Relaxed structures: I4/m Ti5Se4(110) on Fm-3m Cu(110)

3 cells of Ti5Se4(110) on 8 of Cu(110), with [1-1-3] along [1-1-2]; the film is strained by +4.5% and −3.4% in the plane and −0.3% along its normal. The learned potential PET-MAD placed the film on the substrate, for up to three pairs of terminations. DFT then relaxed up to 6 Å on each side of the interface, with the rest of the substrate held and the rest of the film rigid, and the same atoms of each slab alone.

The interface (80 Cu, 24 Se and 30 Ti atoms), relaxed in r2SCAN+rVV10:
134
Lattice="5.0479 7.1388 0 -5.0479 7.1388 0 0 0 38.4" pbc="T T F"
Cu -1.258 1.783 7.075
Cu -3.782 5.352 7.075
Cu -1.258 5.352 7.075
Cu 1.266 5.352 7.075
Cu -3.782 8.921 7.075
Cu -1.258 8.921 7.075
Cu 1.265 8.921 7.075
Cu -1.258 12.491 7.075
Cu -2.52 3.568 8.211
Cu 0.004 3.568 8.211
Cu -5.044 7.137 8.211
Cu -2.52 7.137 8.211
Cu 0.004 7.137 8.211
Cu 2.528 7.137 8.211
Cu -2.52 10.706 8.211
Cu 0.004 10.706 8.211
Cu -1.257 1.785 9.508
Cu -3.781 5.354 9.508
Cu -1.257 5.354 9.508
Cu 1.267 5.354 9.508
Cu -3.781 8.924 9.508
Cu -1.257 8.924 9.508
Cu 1.267 8.924 9.508
Cu -1.257 12.493 9.508
Cu -2.523 3.569 10.743
Cu 0.001 3.569 10.743
Cu -5.046 7.139 10.743
Cu -2.523 7.139 10.743
Cu 0.001 7.139 10.743
Cu 2.525 7.139 10.743
Cu -2.523 10.708 10.743
Cu 0.001 10.708 10.743
Cu -1.262 1.785 11.981
Cu 1.262 1.785 11.981
Cu -3.786 5.354 11.981
Cu -1.262 5.354 11.981
Cu 1.262 5.354 11.981
Cu 3.786 5.354 11.981
Cu -1.262 8.923 11.981
Cu 1.262 8.924 11.981
Cu -2.525 3.584 13.224
Cu 0 3.573 13.238
Cu 2.519 3.57 13.246
Cu -2.524 7.136 13.241
Cu 0.003 7.126 13.236
Cu 2.517 7.123 13.233
Cu 5.041 7.134 13.24
Cu -0.005 10.72 13.224
Cu 1.258 8.93 14.449
Cu 1.259 5.338 14.521
Cu -3.794 5.374 14.489
Cu -1.253 5.363 14.498
Cu 3.765 5.355 14.504
Cu -3.792 8.905 14.494
Cu -1.262 8.916 14.472
Cu 3.774 8.92 14.461
Cu -2.527 3.621 15.689
Cu -0.006 3.565 15.725
Cu -2.517 7.096 15.746
Cu 0.014 7.129 15.729
Cu 2.501 7.134 15.714
Cu 5.016 7.102 15.745
Cu -0.014 10.75 15.69
Cu -2.533 10.691 15.751
Cu 3.774 8.897 16.934
Cu 1.251 8.979 16.909
Cu -3.798 8.772 17.006
Cu -1.273 8.861 16.955
Cu -3.81 5.421 17.073
Cu -1.204 5.396 17.09
Cu 1.263 5.357 17.122
Cu 3.706 5.382 17.103
Cu -0.007 3.45 18.11
Cu -2.521 3.618 18.076
Cu -0.032 10.723 18.071
Cu 0.047 7.238 18.216
Cu 2.47 7.263 18.172
Cu -2.542 10.552 18.153
Cu -2.484 7.088 18.347
Cu 4.96 7.113 18.331
Ti -0.679 5.375 19.991
Ti 2.966 5.397 19.987
Ti 1.176 12.484 20.034
Se 1.155 3.428 20.199
Se -2.228 3.272 20.316
Se -0.513 10.44 20.296
Se 1.143 7.188 20.76
Se -2.238 7.245 20.88
Se 4.555 7.241 20.864
Ti -2.234 9.632 21.949
Ti -0.501 2.488 21.956
Ti 1.147 9.578 21.986
Ti -2.222 4.917 22.344
Ti 1.153 4.937 22.309
Ti -0.519 12.061 22.337
Ti -0.513 7.232 22.777
Ti 2.821 7.23 22.769
Ti -3.896 7.252 22.813
Se 1.156 2.573 23.875
Se -0.543 9.698 23.876
Se 2.846 9.694 23.876
Ti -0.532 4.442 24.511
Ti 2.838 4.444 24.511
Ti 1.153 11.576 24.508
Se -2.208 6.418 24.587
Se 1.154 6.409 24.573
Se 4.513 6.418 24.584
Se -0.529 3.456 26.928
Se -2.211 10.595 26.928
Se 1.154 10.595 26.928
Ti -2.213 5.432 26.968
Ti 1.153 5.432 26.968
Ti -0.53 12.57 26.968
Se -3.896 7.319 27.709
Se -0.531 7.319 27.709
Se 2.835 7.319 27.709
Ti 1.152 2.609 28.696
Ti -0.53 9.748 28.696
Ti 2.835 9.748 28.696
Ti -0.529 4.976 29.123
Ti 2.837 4.976 29.123
Ti 1.154 12.115 29.123
Ti -2.213 7.347 29.659
Ti 1.152 7.347 29.659
Ti 4.518 7.347 29.659
Se -0.53 2.626 30.66
Se -2.212 9.764 30.66
Se 1.153 9.764 30.66
Ti -2.214 4.523 31.088
Ti 1.152 4.523 31.088
Ti -0.531 11.661 31.088
Se -3.895 6.438 31.404
Se -0.53 6.438 31.404
Se 2.835 6.438 31.404

The strained slab of I4/m Ti5Se4(110) alone (24 Se and 30 Ti atoms), relaxed in r2SCAN+rVV10:
54
Lattice="5.0479 7.1388 0 -5.0479 7.1388 0 0 0 25.6" pbc="T T F"
Se -2.22 3.448 7.15
Se 1.145 3.448 7.15
Se -0.537 10.587 7.15
Ti -0.538 5.357 7.467
Ti 2.828 5.357 7.467
Ti 1.145 12.496 7.467
Se -2.22 7.253 7.903
Se 1.145 7.253 7.903
Se 4.51 7.253 7.903
Ti -0.537 2.526 8.895
Ti -2.22 9.665 8.895
Ti 1.145 9.665 8.895
Ti -2.22 4.924 9.418
Ti 1.145 4.924 9.418
Ti -0.537 12.062 9.418
Ti -3.903 7.321 9.858
Ti -0.537 7.321 9.858
Ti 2.828 7.321 9.858
Se 1.145 2.595 10.843
Se -0.537 9.734 10.843
Se 2.828 9.734 10.843
Ti -0.537 4.469 11.531
Ti 2.828 4.469 11.532
Ti 1.145 11.608 11.531
Se -2.22 6.451 11.624
Se 1.145 6.451 11.624
Se 4.51 6.451 11.623
Se -0.537 3.429 13.954
Ti -2.22 5.405 13.993
Ti 1.145 5.405 13.993
Se -2.219 10.568 13.954
Se 1.146 10.568 13.954
Ti -0.538 12.543 13.993
Se -3.903 7.291 14.733
Se -0.538 7.292 14.733
Se 2.827 7.291 14.733
Ti 1.145 2.582 15.721
Ti -0.538 9.72 15.721
Ti 2.827 9.72 15.721
Ti -0.536 4.949 16.148
Ti 2.829 4.949 16.148
Ti 1.146 12.088 16.148
Ti -2.22 7.32 16.684
Ti 1.145 7.32 16.684
Ti 4.51 7.32 16.684
Se -0.537 2.598 17.684
Se -2.22 9.737 17.684
Se 1.145 9.737 17.684
Ti -2.221 4.495 18.113
Ti 1.144 4.495 18.113
Ti -0.539 11.634 18.113
Se -3.903 6.411 18.429
Se -0.538 6.411 18.429
Se 2.827 6.411 18.429
